Relaxed point defects in Mg2Sn (Fm-3m)

Each is one defect in a periodic cell, named by the atoms that it adds and removes. Nearby atoms may have rearranged, and its site needn't be the most stable one. Unless it was free, the lattice is the bulk crystal's, which may come from another functional.

One interstitial H atom (HMg32Sn16), relaxed in r2SCAN with the lattice free:
49
Lattice="6.7526 -6.7443 -6.7442 6.7526 6.7443 6.7443 6.7526 -6.8013 6.8014" pbc="T T T"
Mg 8.416 -5.069 -1.705
Sn 10.124 -3.377 -0.028
Mg 8.433 -5.072 1.646
Mg 11.816 -5.072 1.646
Mg 15.179 -11.857 1.744
Mg 8.44 -8.467 1.722
Mg 11.809 -8.467 1.722
Mg 15.169 -8.504 1.73
Mg 15.185 -5.154 1.728
Mg 1.71 -1.715 1.663
Mg 5.033 -1.715 1.663
Mg 8.431 -1.707 1.687
Mg 11.817 -1.707 1.687
Mg 11.809 -11.846 1.755
Sn 10.124 -6.726 3.265
Sn 16.877 -6.828 3.423
Sn 6.748 -3.415 3.384
Sn 13.501 -3.415 3.384
Sn 3.372 -0.019 3.375
Sn 10.124 -0.026 3.372
Sn 13.45 -10.135 3.465
Mg 5.08 1.675 5.04
Mg 15.171 -8.484 5.117
Mg 8.463 -5.137 5.085
Mg 11.786 -5.137 5.085
Mg 15.184 -5.112 5.093
Mg 5.052 -1.729 5.068
Mg 8.444 -1.731 5.07
Mg 11.804 -1.731 5.07
Mg 15.197 -1.729 5.068
Mg 8.44 1.667 5.077
Mg 11.809 1.667 5.077
Mg 8.65 -8.32 5.281
Mg 11.598 -8.32 5.281
H 10.124 -7.338 6.263
Sn 6.748 -0.056 6.744
Sn 13.501 -0.056 6.744
Sn 13.525 -6.788 6.813
Sn 20.229 -6.788 6.813
Sn 10.124 -3.425 6.78
Sn 16.877 -3.427 6.774
Sn 10.124 3.21 6.818
Mg 11.822 -5.113 8.488
Mg 15.192 -5.102 8.499
Mg 11.833 -1.76 8.475
Mg 11.816 1.591 8.472
Sn 13.552 -3.391 10.21
Mg 11.817 1.632 11.837
Mg 11.83 -1.74 11.861
